Relaxed structures from a DFT study of the reaction O-H* + HfCl4 → O-HfCl3* + HCl (first ligand exchange) on α-quartz SiO2(0001) with 9.7 geminal silanols per nm²

They can include metastable forms and reference structures, such as a clean host or a free molecule. Learned potentials proposed many of the starting structures, and made any amorphous part.

A slab (H28O84Si35), relaxed in r2SCAN+rVV10 with the first 56 atoms held:
147
Lattice="12.8783 0 0 -6.4392 11.153 0 0 0 27.5" pbc="T T F"
O 4.898 0.035 6
H 0.004 0.703 6.009
O 0.299 1.628 6
H 8.283 2.296 6.009
O 8.578 3.221 6
H 3.683 3.89 6.009
O 3.978 4.815 6
H -0.916 5.483 6.009
O -0.621 6.408 6
H 7.363 7.076 6.009
O 7.658 8.001 6
H 2.764 8.669 6.009
O 3.058 9.595 6
H -1.836 10.263 6.009
H 6.634 0.006 6.192
H 2.035 1.599 6.192
H 10.314 3.192 6.192
H 5.714 4.786 6.192
H 1.115 6.379 6.192
H -3.484 7.972 6.192
H 4.794 9.565 6.192
O 7.541 0.274 6.441
O 2.942 1.867 6.441
O -1.658 3.46 6.441
O 6.621 5.053 6.441
O 2.022 6.647 6.441
O -2.578 8.24 6.441
O 5.701 9.833 6.441
Si 4.106 0.968 7.098
Si -0.493 2.562 7.098
Si 7.786 4.155 7.098
Si 3.187 5.748 7.098
Si -1.413 7.341 7.098
Si 6.866 8.935 7.098
Si 2.267 10.528 7.098
O 9.677 0.513 7.697
O 5.077 2.107 7.697
O 0.478 3.7 7.697
O 8.757 5.293 7.697
O 4.157 6.887 7.697
O -0.442 8.48 7.697
O -5.042 10.073 7.697
O -0.869 1.538 8.291
O 7.41 3.131 8.291
O 2.81 4.724 8.291
O -1.789 6.317 8.291
O 6.49 7.911 8.291
O 1.891 9.504 8.291
O -2.709 11.097 8.291
Si 10.744 0.739 8.89
Si 6.144 2.333 8.89
Si 1.545 3.926 8.89
Si -3.054 5.519 8.89
Si 5.225 7.113 8.89
Si 0.625 8.706 8.89
Si -3.974 10.299 8.89
O 6.616 0.913 9.484
O 2.017 2.506 9.484
O 10.296 4.099 9.485
O 5.697 5.693 9.484
O 1.098 7.286 9.484
O -3.502 8.879 9.485
O 4.777 10.472 9.485
O 10.066 1.574 10.095
O 5.467 3.168 10.095
O 0.867 4.761 10.095
O 9.146 6.354 10.095
O 4.547 7.947 10.095
O -0.053 9.54 10.095
O -4.652 11.134 10.095
Si 1.749 1.475 10.699
Si 10.028 3.068 10.699
Si 5.429 4.662 10.699
Si 0.829 6.255 10.699
Si -3.771 7.848 10.699
Si 4.509 9.442 10.699
Si -0.091 11.035 10.699
O 4.897 0.089 11.377
O 0.298 1.683 11.377
O 8.577 3.276 11.378
O 3.978 4.869 11.378
O -0.622 6.463 11.377
O 7.656 8.056 11.377
O 3.058 9.649 11.377
O 7.493 0.12 11.816
O 2.893 1.714 11.816
O -1.706 3.307 11.816
O 6.573 4.9 11.816
O 1.973 6.493 11.816
O -2.626 8.086 11.817
O 5.653 9.68 11.817
Si 4.191 1.034 12.484
Si -0.409 2.627 12.485
Si 7.87 4.22 12.485
Si 3.271 5.814 12.485
Si -1.329 7.407 12.484
Si 6.95 9 12.485
Si 2.351 10.593 12.484
O 9.86 0.535 12.987
O 5.261 2.129 12.986
O 0.662 3.722 12.987
O 8.94 5.316 12.988
O 4.34 6.909 12.987
O -0.259 8.502 12.987
O -4.858 10.095 12.988
O 3.74 0.208 13.799
O -0.86 1.801 13.799
O 7.418 3.396 13.8
O 2.819 4.988 13.799
O -1.779 6.58 13.799
O 6.499 8.174 13.799
O 1.9 9.768 13.799
Si 10.768 0.895 14.283
Si 6.169 2.487 14.282
Si 1.571 4.08 14.282
Si -3.029 5.674 14.283
Si 5.249 7.268 14.283
Si 0.65 8.861 14.282
Si -3.948 10.454 14.283
O 6.911 1.237 14.993
O 2.313 2.831 14.993
O -2.291 4.424 14.996
O 5.988 6.018 14.995
O 1.391 7.61 14.994
O -3.208 9.204 14.995
O 5.068 10.799 14.997
H 6.502 0.37 15.183
H 1.904 1.963 15.183
H 10.179 3.555 15.182
H 5.577 5.151 15.184
H 0.981 6.743 15.184
H -3.616 8.335 15.182
H 4.659 9.93 15.183
H 0.612 0.002 15.285
O 1.566 0.199 15.29
H 8.888 1.597 15.281
O 9.842 1.795 15.287
H 4.288 3.185 15.282
O 5.242 3.382 15.289
H -0.308 4.78 15.285
O 0.645 4.977 15.29
H 7.972 6.378 15.285
O 8.926 6.575 15.288
H 3.37 7.969 15.283
O 4.323 8.166 15.289
H -1.229 9.561 15.284
O -0.275 9.758 15.29

A slab (Cl4H28HfO84Si35), relaxed in r2SCAN+rVV10 with the first 56 atoms held:
152
Lattice="12.8783 0 0 -6.4392 11.153 0 0 0 27.5" pbc="T T F"
O 4.898 0.035 6
H 0.004 0.703 6.009
O 0.299 1.628 6
H 8.283 2.296 6.009
O 8.578 3.221 6
H 3.683 3.89 6.009
O 3.978 4.815 6
H -0.916 5.483 6.009
O -0.621 6.408 6
H 7.363 7.076 6.009
O 7.658 8.001 6
H 2.764 8.669 6.009
O 3.058 9.595 6
H -1.836 10.263 6.009
H 6.634 0.006 6.192
H 2.035 1.599 6.192
H 10.314 3.192 6.192
H 5.714 4.786 6.192
H 1.115 6.379 6.192
H -3.484 7.972 6.192
H 4.794 9.565 6.192
O 7.541 0.274 6.441
O 2.942 1.867 6.441
O -1.658 3.46 6.441
O 6.621 5.053 6.441
O 2.022 6.647 6.441
O -2.578 8.24 6.441
O 5.701 9.833 6.441
Si 4.106 0.968 7.098
Si -0.493 2.562 7.098
Si 7.786 4.155 7.098
Si 3.187 5.748 7.098
Si -1.413 7.341 7.098
Si 6.866 8.935 7.098
Si 2.267 10.528 7.098
O 9.677 0.513 7.697
O 5.077 2.107 7.697
O 0.478 3.7 7.697
O 8.757 5.293 7.697
O 4.157 6.887 7.697
O -0.442 8.48 7.697
O -5.042 10.073 7.697
O -0.869 1.538 8.291
O 7.41 3.131 8.291
O 2.81 4.724 8.291
O -1.789 6.317 8.291
O 6.49 7.911 8.291
O 1.891 9.504 8.291
O -2.709 11.097 8.291
Si 10.744 0.739 8.89
Si 6.144 2.333 8.89
Si 1.545 3.926 8.89
Si -3.054 5.519 8.89
Si 5.225 7.113 8.89
Si 0.625 8.706 8.89
Si -3.974 10.299 8.89
O 6.618 0.918 9.497
O 2.014 2.503 9.484
O 10.296 4.099 9.485
O 5.711 5.691 9.464
O 1.108 7.292 9.49
O -3.49 8.876 9.47
O 4.771 10.472 9.494
O 10.057 1.575 10.091
O 5.471 3.173 10.098
O 0.882 4.768 10.1
O 9.137 6.348 10.093
O 4.544 7.939 10.1
O -0.063 9.546 10.09
O -4.66 11.122 10.093
Si 1.722 1.466 10.689
Si 10.017 3.067 10.696
Si 5.433 4.674 10.686
Si 0.844 6.263 10.708
Si -3.78 7.847 10.679
Si 4.484 9.436 10.701
Si -0.1 11.036 10.708
O 0.251 1.662 11.326
O 7.636 8.072 11.325
O 4.888 0.115 11.382
O 8.566 3.285 11.372
O 3.986 4.911 11.355
O -0.616 6.47 11.368
O 3.029 9.637 11.368
O 7.475 0.103 11.839
O 2.843 1.688 11.831
O -1.73 3.297 11.826
O 6.573 4.928 11.807
O 1.987 6.512 11.829
O -2.654 8.07 11.813
O 5.612 9.653 11.842
Si 4.143 1.014 12.5
Si -0.43 2.591 12.463
Si 7.842 4.207 12.483
Si 3.264 5.792 12.503
Si -1.349 7.397 12.474
Si 6.936 8.982 12.459
Si 2.323 10.55 12.506
O 9.833 0.484 13.025
O 0.655 3.661 12.964
O 8.891 5.297 13.05
O -0.318 8.514 12.992
O -4.896 10.084 12.983
O 5.154 2.144 13.053
O 4.338 6.838 13.111
O 2.798 4.887 13.739
O 3.713 0.147 13.794
O -0.863 1.744 13.766
O 7.341 3.356 13.756
O -1.801 6.537 13.766
O 6.541 8.092 13.756
O 1.879 9.691 13.797
Si 10.777 0.85 14.29
Si 6.148 2.425 14.298
Si 1.563 4.002 14.269
Si -2.996 5.596 14.296
Si 5.294 7.254 14.336
Si 0.615 8.808 14.292
Si -3.983 10.411 14.285
O 2.343 2.747 14.94
O 6.89 1.165 14.957
O -2.23 4.344 14.962
O 1.276 7.522 14.983
O -3.245 9.138 14.962
O 5.105 10.766 14.996
O 6.043 5.965 15.092
H 7.016 6.08 15.053
H 6.486 0.295 15.169
H 1.922 1.906 15.206
H 4.213 3.115 15.247
H 10.234 3.485 15.2
H -0.345 4.641 15.237
H 0.867 6.66 15.181
H -3.685 8.322 15.25
O 1.548 0.137 15.315
O 9.901 1.77 15.316
O 0.606 4.851 15.279
H -1.227 9.545 15.326
O -0.277 9.746 15.3
H 4.701 9.915 15.255
H -5.85 11.111 15.31
H 8.948 1.599 15.389
O 5.18 3.245 15.398
O 8.958 6.438 15.38
O 4.497 8.187 15.395
H 3.744 7.776 15.847
H 8.886 6.032 16.257
Cl 3.39 5.545 16.723
Cl 7.864 3.869 16.781
Hf 5.614 4.732 17.075
Cl 6.406 6.637 18.195
Cl 5.026 3.258 18.763

A slab (Cl4H28HfO84Si35), relaxed in r2SCAN+rVV10 with the first 56 atoms held:
152
Lattice="12.8783 0 0 -6.4392 11.153 0 0 0 27.5" pbc="T T F"
O 4.898 0.035 6
H 0.004 0.703 6.009
O 0.299 1.628 6
H 8.283 2.296 6.009
O 8.578 3.221 6
H 3.683 3.89 6.009
O 3.978 4.815 6
H -0.916 5.483 6.009
O -0.621 6.408 6
H 7.363 7.076 6.009
O 7.658 8.001 6
H 2.764 8.669 6.009
O 3.058 9.595 6
H -1.836 10.263 6.009
H 6.634 0.006 6.192
H 2.035 1.599 6.192
H 10.314 3.192 6.192
H 5.714 4.786 6.192
H 1.115 6.379 6.192
H -3.484 7.972 6.192
H 4.794 9.565 6.192
O 7.541 0.274 6.441
O 2.942 1.867 6.441
O -1.658 3.46 6.441
O 6.621 5.053 6.441
O 2.022 6.647 6.441
O -2.578 8.24 6.441
O 5.701 9.833 6.441
Si 4.106 0.968 7.098
Si -0.493 2.562 7.098
Si 7.786 4.155 7.098
Si 3.187 5.748 7.098
Si -1.413 7.341 7.098
Si 6.866 8.935 7.098
Si 2.267 10.528 7.098
O 9.677 0.513 7.697
O 5.077 2.107 7.697
O 0.478 3.7 7.697
O 8.757 5.293 7.697
O 4.157 6.887 7.697
O -0.442 8.48 7.697
O -5.042 10.073 7.697
O -0.869 1.538 8.291
O 7.41 3.131 8.291
O 2.81 4.724 8.291
O -1.789 6.317 8.291
O 6.49 7.911 8.291
O 1.891 9.504 8.291
O -2.709 11.097 8.291
Si 10.744 0.739 8.89
Si 6.144 2.333 8.89
Si 1.545 3.926 8.89
Si -3.054 5.519 8.89
Si 5.225 7.113 8.89
Si 0.625 8.706 8.89
Si -3.974 10.299 8.89
O 6.617 0.915 9.489
O 2.016 2.504 9.485
O 10.296 4.099 9.485
O 5.713 5.691 9.464
O 1.106 7.29 9.486
O -3.498 8.876 9.476
O 4.774 10.473 9.494
O 10.056 1.575 10.091
O 5.475 3.169 10.1
O 0.877 4.766 10.097
O 9.144 6.35 10.097
O 4.545 7.941 10.1
O -0.06 9.545 10.093
O -4.661 11.124 10.093
Si 1.723 1.467 10.69
Si 10.018 3.068 10.697
Si 5.432 4.671 10.684
Si 0.839 6.26 10.702
Si -3.775 7.848 10.69
Si 4.492 9.437 10.702
Si -0.097 11.038 10.705
O 0.255 1.666 11.33
O 3.977 4.895 11.336
O 4.894 0.118 11.384
O 8.567 3.29 11.372
O -0.619 6.467 11.364
O 7.646 8.059 11.355
O 3.039 9.644 11.375
O 7.481 0.113 11.83
O 2.845 1.687 11.832
O -1.73 3.297 11.826
O 6.567 4.926 11.808
O 1.982 6.505 11.823
O -2.637 8.083 11.812
O 5.624 9.655 11.837
Si 4.145 1.018 12.502
Si -0.427 2.596 12.466
Si 7.841 4.21 12.484
Si 3.263 5.781 12.484
Si -1.341 7.395 12.475
Si 6.936 8.98 12.477
Si 2.332 10.571 12.5
O 9.839 0.51 13.016
O 0.654 3.673 12.963
O -0.286 8.49 13.001
O -4.891 10.077 13
O 5.153 2.15 13.055
O 8.886 5.3 13.054
O 4.347 6.827 13.068
O 2.809 4.889 13.733
O 3.72 0.148 13.795
O -0.854 1.75 13.772
O 7.34 3.356 13.756
O -1.803 6.54 13.765
O 6.513 8.108 13.779
O 1.886 9.723 13.799
Si 10.78 0.859 14.29
Si 6.144 2.432 14.302
Si 1.566 4.013 14.266
Si -3 5.603 14.299
Si 5.25 7.267 14.324
Si 0.642 8.815 14.294
Si -3.97 10.41 14.295
O 2.336 2.752 14.937
O 6.886 1.169 14.958
O -2.227 4.353 14.96
O 1.373 7.552 14.979
O -3.222 9.142 14.971
O 5.093 10.762 14.987
O 5.996 6.001 15.117
H 6.969 6.097 15.056
H 6.478 0.308 15.187
H 1.915 1.913 15.206
H 4.213 3.129 15.249
H 10.24 3.496 15.207
H -0.332 4.685 15.231
H 0.969 6.692 15.204
H 4.67 9.914 15.228
O 1.562 0.135 15.328
O 9.908 1.778 15.319
O 0.621 4.886 15.267
O 4.367 8.185 15.326
H -3.655 8.322 15.262
H -1.221 9.514 15.321
O -0.27 9.714 15.314
H -5.835 11.105 15.327
H 8.956 1.607 15.4
O 5.179 3.253 15.401
O 8.969 6.459 15.382
H 3.453 7.893 15.488
H 8.862 6.033 16.246
Cl 7.86 3.911 16.764
Cl 3.357 5.474 16.756
Hf 5.59 4.737 17.098
Cl 6.363 6.64 18.231
Cl 5.082 3.231 18.784

A slab (Cl4H28HfO84Si35), relaxed in r2SCAN+rVV10 with the first 56 atoms held:
152
Lattice="12.8783 0 0 -6.4392 11.153 0 0 0 27.5" pbc="T T F"
O 4.898 0.035 6
H 0.004 0.703 6.009
O 0.299 1.628 6
H 8.283 2.296 6.009
O 8.578 3.222 6
H 3.683 3.89 6.009
O 3.978 4.815 6
H -0.916 5.483 6.009
O -0.621 6.408 6
H 7.363 7.076 6.009
O 7.658 8.001 6
H 2.764 8.669 6.009
O 3.058 9.595 6
H -1.836 10.263 6.009
H 6.634 0.006 6.192
H 2.035 1.599 6.192
H 10.314 3.192 6.192
H 5.714 4.786 6.192
H 1.115 6.379 6.192
H -3.484 7.972 6.192
H 4.794 9.565 6.192
O 7.541 0.274 6.441
O 2.942 1.867 6.441
O -1.658 3.46 6.441
O 6.621 5.054 6.441
O 2.022 6.647 6.441
O -2.578 8.24 6.441
O 5.701 9.833 6.441
Si 4.106 0.968 7.098
Si -0.493 2.562 7.098
Si 7.786 4.155 7.098
Si 3.186 5.748 7.098
Si -1.413 7.342 7.098
Si 6.866 8.935 7.098
Si 2.267 10.528 7.098
O 9.677 0.514 7.697
O 5.077 2.107 7.697
O 0.478 3.7 7.697
O 8.757 5.293 7.697
O 4.157 6.887 7.697
O -0.442 8.48 7.697
O -5.042 10.073 7.697
O -0.869 1.538 8.291
O 7.41 3.131 8.291
O 2.81 4.724 8.291
O -1.789 6.317 8.291
O 6.49 7.911 8.291
O 1.891 9.504 8.291
O -2.709 11.097 8.291
Si 10.744 0.739 8.89
Si 6.144 2.333 8.89
Si 1.545 3.926 8.89
Si -3.054 5.519 8.89
Si 5.224 7.113 8.89
Si 0.625 8.706 8.89
Si -3.974 10.299 8.89
O 6.624 0.915 9.482
O 2.012 2.503 9.483
O 10.301 4.101 9.486
O 5.699 5.693 9.482
O 1.103 7.288 9.485
O -3.502 8.876 9.479
O 4.766 10.471 9.49
O 10.067 1.574 10.096
O 5.467 3.17 10.095
O 0.871 4.76 10.097
O 9.139 6.351 10.093
O 4.55 7.949 10.1
O -0.052 9.543 10.095
O -4.655 11.13 10.095
Si 1.74 1.472 10.697
Si 10.028 3.069 10.699
Si 5.431 4.665 10.699
Si 0.833 6.254 10.697
Si -3.782 7.846 10.691
Si 4.508 9.442 10.709
Si -0.085 11.039 10.698
O 4.904 0.108 11.372
O 0.287 1.676 11.372
O 8.575 3.279 11.371
O 3.98 4.881 11.374
O -0.627 6.459 11.357
O 7.647 8.059 11.366
O 3.063 9.642 11.406
O 7.498 0.12 11.817
O 2.881 1.711 11.816
O -1.712 3.3 11.823
O 6.575 4.904 11.816
O 1.968 6.49 11.824
O -2.64 8.078 11.811
O 5.659 9.691 11.818
Si 4.19 1.049 12.478
Si -0.418 2.611 12.488
Si 7.871 4.217 12.483
Si 3.268 5.809 12.492
Si -1.343 7.391 12.465
Si 6.955 9.004 12.483
Si 2.337 10.58 12.507
O 9.835 0.513 13.045
O 5.236 2.171 12.974
O 0.654 3.703 12.993
O 8.942 5.302 13.002
O 4.33 6.906 13.009
O -0.281 8.503 12.963
O -4.839 10.085 12.988
O 3.761 0.207 13.789
O -0.865 1.779 13.798
O 7.414 3.374 13.786
O 2.822 4.954 13.788
O -1.768 6.561 13.782
O 6.504 8.173 13.792
O 1.848 9.744 13.806
Si 0.671 8.744 14.247
Si 10.775 0.876 14.317
Si 6.129 2.53 14.279
Si 1.578 4.045 14.281
Si -3.016 5.665 14.291
Si 5.261 7.266 14.289
Si -3.911 10.433 14.274
O 1.451 7.485 14.875
O -3.123 9.168 14.923
O 6.805 1.252 15.021
O 2.336 2.791 14.97
O -2.278 4.418 15.006
O 6.013 6.016 14.987
O 5.089 10.784 15.019
H 1.025 6.643 15.149
H -1.321 9.362 15.126
H 1.931 1.935 15.207
H 10.191 3.554 15.21
H 5.586 5.164 15.205
H -3.534 8.308 15.155
H 4.677 9.924 15.237
O 1.607 0.129 15.321
O 9.877 1.794 15.332
H 4.252 3.227 15.277
O 5.206 3.428 15.283
H -0.283 4.754 15.336
O 0.674 4.931 15.315
H 7.992 6.396 15.288
O 8.947 6.586 15.285
H 3.407 7.964 15.344
O 4.358 8.164 15.313
H -5.786 11.091 15.314
H 8.934 1.572 15.394
O -0.364 9.405 15.378
H 6.254 0.779 15.661
Cl 2.04 9.885 17.206
Cl 4.783 0.118 17.365
Cl -1.053 7.262 17.459
Hf -0.21 9.433 17.675
Cl -0.096 9.519 19.986

A slab (H28O84Si35), relaxed in r2SCAN+rVV10 with the first 56 atoms held:
147
Lattice="12.8783 0 0 -6.4392 11.153 0 0 0 27.5" pbc="T T F"
O 4.898 0.035 6
H 0.004 0.703 6.009
O 0.299 1.628 6
H 8.283 2.296 6.009
O 8.578 3.222 6
H 3.683 3.89 6.009
O 3.978 4.815 6
H -0.916 5.483 6.009
O -0.621 6.408 6
H 7.363 7.076 6.009
O 7.658 8.001 6
H 2.764 8.669 6.009
O 3.058 9.595 6
H -1.836 10.263 6.009
H 6.634 0.006 6.192
H 2.035 1.599 6.192
H 10.314 3.192 6.192
H 5.714 4.786 6.192
H 1.115 6.379 6.192
H -3.484 7.972 6.192
H 4.794 9.565 6.192
O 7.541 0.274 6.441
O 2.942 1.867 6.441
O -1.658 3.46 6.441
O 6.621 5.054 6.441
O 2.022 6.647 6.441
O -2.578 8.24 6.441
O 5.701 9.833 6.441
Si 4.106 0.968 7.098
Si -0.493 2.562 7.098
Si 7.786 4.155 7.098
Si 3.186 5.748 7.098
Si -1.413 7.342 7.098
Si 6.866 8.935 7.098
Si 2.267 10.528 7.098
O 9.677 0.514 7.697
O 5.077 2.107 7.697
O 0.478 3.7 7.697
O 8.757 5.293 7.697
O 4.157 6.887 7.697
O -0.442 8.48 7.697
O -5.042 10.073 7.697
O -0.869 1.538 8.291
O 7.41 3.131 8.291
O 2.81 4.724 8.291
O -1.789 6.317 8.291
O 6.49 7.911 8.291
O 1.891 9.504 8.291
O -2.709 11.097 8.291
Si 10.744 0.739 8.89
Si 6.144 2.333 8.89
Si 1.545 3.926 8.89
Si -3.054 5.519 8.89
Si 5.224 7.113 8.89
Si 0.625 8.706 8.89
Si -3.974 10.299 8.89
O 6.616 0.913 9.484
O 2.017 2.506 9.484
O 10.296 4.099 9.485
O 5.696 5.693 9.485
O 1.097 7.286 9.484
O -3.502 8.879 9.484
O 4.777 10.472 9.485
O 10.066 1.574 10.096
O 5.467 3.168 10.096
O 0.867 4.761 10.096
O 9.147 6.354 10.096
O 4.547 7.948 10.096
O -0.052 9.541 10.096
O -4.652 11.134 10.096
Si 1.749 1.475 10.699
Si 10.028 3.068 10.7
Si 5.429 4.662 10.7
Si 0.829 6.255 10.699
Si -3.77 7.848 10.699
Si 4.509 9.442 10.7
Si -0.09 11.035 10.699
O 4.898 0.089 11.378
O 0.298 1.683 11.377
O 8.577 3.276 11.379
O 3.978 4.869 11.379
O -0.622 6.463 11.377
O 7.657 8.056 11.378
O 3.058 9.649 11.379
O 7.493 0.121 11.816
O 2.893 1.713 11.816
O -1.706 3.307 11.817
O 6.573 4.9 11.816
O 1.974 6.493 11.816
O -2.626 8.087 11.816
O 5.654 9.68 11.817
Si 4.191 1.034 12.484
Si -0.408 2.627 12.485
Si 7.87 4.22 12.486
Si 3.27 5.814 12.485
Si -1.328 7.407 12.484
Si 6.951 9 12.486
Si 2.351 10.594 12.486
O 9.86 0.536 12.989
O 5.261 2.13 12.986
O 0.662 3.723 12.987
O 8.94 5.316 12.989
O 4.34 6.909 12.987
O -0.257 8.502 12.986
O -4.857 10.094 12.989
O 3.74 0.209 13.799
O -0.859 1.801 13.799
O 7.419 3.395 13.8
O 2.819 4.989 13.8
O -1.778 6.581 13.799
O 6.499 8.174 13.8
O 1.898 9.77 13.8
Si 10.77 0.895 14.283
Si 6.168 2.489 14.283
Si 1.57 4.081 14.283
Si -3.028 5.674 14.283
Si 5.248 7.269 14.283
Si 0.649 8.863 14.283
Si -3.947 10.453 14.283
O 6.907 1.239 14.996
O 2.313 2.83 14.992
O -2.288 4.425 14.995
O 5.985 6.019 14.998
O 1.391 7.613 14.993
O -3.204 9.204 14.993
O 5.07 10.798 14.996
H 6.497 0.371 15.184
H 1.904 1.963 15.184
H 10.182 3.556 15.182
H 5.576 5.15 15.184
H 0.98 6.747 15.187
H -3.612 8.336 15.183
H 4.661 9.929 15.181
H 0.613 0 15.285
O 1.567 0.196 15.291
H 8.892 1.598 15.285
O 9.845 1.795 15.289
H 4.288 3.19 15.281
O 5.241 3.387 15.287
H -0.31 4.779 15.284
O 0.644 4.974 15.292
H 7.973 6.378 15.286
O 8.927 6.574 15.29
H 3.369 7.973 15.282
O 4.323 8.17 15.286
H -1.233 9.559 15.282
O -0.279 9.758 15.289

A slab (Cl3H27HfO84Si35), relaxed in r2SCAN+rVV10 with the first 56 atoms held:
150
Lattice="12.8783 0 0 -6.4392 11.153 0 0 0 27.5" pbc="T T F"
O 4.898 0.035 6
H 0.004 0.703 6.009
O 0.299 1.628 6
H 8.283 2.296 6.009
O 8.578 3.221 6
H 3.683 3.89 6.009
O 3.978 4.815 6
H -0.916 5.483 6.009
O -0.621 6.408 6
H 7.363 7.076 6.009
O 7.658 8.001 6
H 2.764 8.669 6.009
O 3.058 9.595 6
H -1.836 10.263 6.009
H 6.634 0.006 6.192
H 2.035 1.599 6.192
H 10.314 3.192 6.192
H 5.714 4.786 6.192
H 1.115 6.379 6.192
H -3.484 7.972 6.192
H 4.794 9.565 6.192
O 7.541 0.274 6.441
O 2.942 1.867 6.441
O -1.658 3.46 6.441
O 6.621 5.053 6.441
O 2.022 6.647 6.441
O -2.578 8.24 6.441
O 5.701 9.833 6.441
Si 4.106 0.968 7.098
Si -0.493 2.562 7.098
Si 7.786 4.155 7.098
Si 3.187 5.748 7.098
Si -1.413 7.341 7.098
Si 6.866 8.935 7.098
Si 2.267 10.528 7.098
O 9.677 0.513 7.697
O 5.077 2.107 7.697
O 0.478 3.7 7.697
O 8.757 5.293 7.697
O 4.157 6.887 7.697
O -0.442 8.48 7.697
O -5.042 10.073 7.697
O -0.869 1.538 8.291
O 7.41 3.131 8.291
O 2.81 4.724 8.291
O -1.789 6.317 8.291
O 6.49 7.911 8.291
O 1.891 9.504 8.291
O -2.709 11.097 8.291
Si 10.744 0.739 8.89
Si 6.144 2.333 8.89
Si 1.545 3.926 8.89
Si -3.054 5.519 8.89
Si 5.225 7.113 8.89
Si 0.625 8.706 8.89
Si -3.974 10.299 8.89
O 6.617 0.912 9.484
O 2.023 2.506 9.482
O 10.296 4.102 9.488
O 5.711 5.699 9.49
O 1.103 7.28 9.465
O -3.502 8.879 9.489
O 4.779 10.479 9.498
O 10.064 1.585 10.095
O 5.481 3.174 10.102
O 0.846 4.75 10.085
O 9.143 6.351 10.098
O 4.537 7.951 10.086
O -0.049 9.538 10.099
O -4.66 11.129 10.091
Si 1.735 1.471 10.687
Si 10.035 3.078 10.71
Si 5.439 4.671 10.706
Si 0.798 6.249 10.67
Si -3.788 7.846 10.698
Si 4.499 9.439 10.704
Si -0.091 11.034 10.698
O -0.668 6.474 11.302
O 4.89 0.089 11.363
O 0.28 1.681 11.351
O 8.602 3.315 11.421
O 3.978 4.889 11.361
O 7.631 8.048 11.358
O 3.042 9.655 11.367
O 7.482 0.122 11.825
O 2.867 1.694 11.819
O -1.693 3.318 11.821
O 6.576 4.91 11.836
O 1.916 6.467 11.81
O -2.663 8.077 11.837
O 5.633 9.661 11.837
Si 4.158 1.002 12.477
Si -0.401 2.618 12.481
Si 7.859 4.226 12.533
Si 3.242 5.826 12.456
Si -1.348 7.381 12.453
Si 6.924 8.955 12.495
Si 2.336 10.579 12.493
O 4.25 6.993 12.917
O 9.847 0.51 13.016
O 5.201 2.115 13.008
O 0.689 3.691 12.989
O -0.275 8.469 12.963
O -4.887 10.035 13.03
O 8.884 5.311 13.144
O -1.746 6.503 13.744
O 3.729 0.15 13.778
O -0.848 1.772 13.78
O 7.363 3.342 13.796
O 2.836 4.985 13.775
O 6.469 8.081 13.779
O 1.876 9.726 13.785
Si 5.141 7.286 14.239
Si 10.793 0.863 14.286
Si 6.176 2.369 14.267
Si 1.621 4.045 14.271
Si 0.633 8.809 14.263
Si -3.953 10.407 14.301
Si -2.949 5.612 14.351
O 6.925 1.103 14.91
O 2.419 2.783 14.916
O -2.2 4.333 14.989
O 5.583 5.913 14.955
O 1.386 7.56 14.962
O -3.185 9.174 15.011
O 5.106 10.772 14.987
H 6.507 0.245 15.139
H 1.995 1.937 15.166
H 10.259 3.471 15.202
H 0.988 6.698 15.192
O 4.266 8.237 15.241
H 4.684 9.909 15.189
O 1.591 0.176 15.311
O 9.903 1.77 15.316
H 4.238 3.026 15.256
H -0.254 4.672 15.318
O 0.697 4.885 15.322
H 3.315 8.031 15.28
H -3.571 8.318 15.28
H -1.251 9.499 15.276
O -0.294 9.689 15.284
H -5.805 11.144 15.322
H 8.951 1.584 15.363
O 5.21 3.148 15.39
O -3.68 6.551 15.473
H 8.803 6.139 16.25
Hf 5.741 4.984 16.628
Cl 7.761 3.773 16.988
Cl 3.678 4.625 17.657
Cl 6.497 6.85 17.847
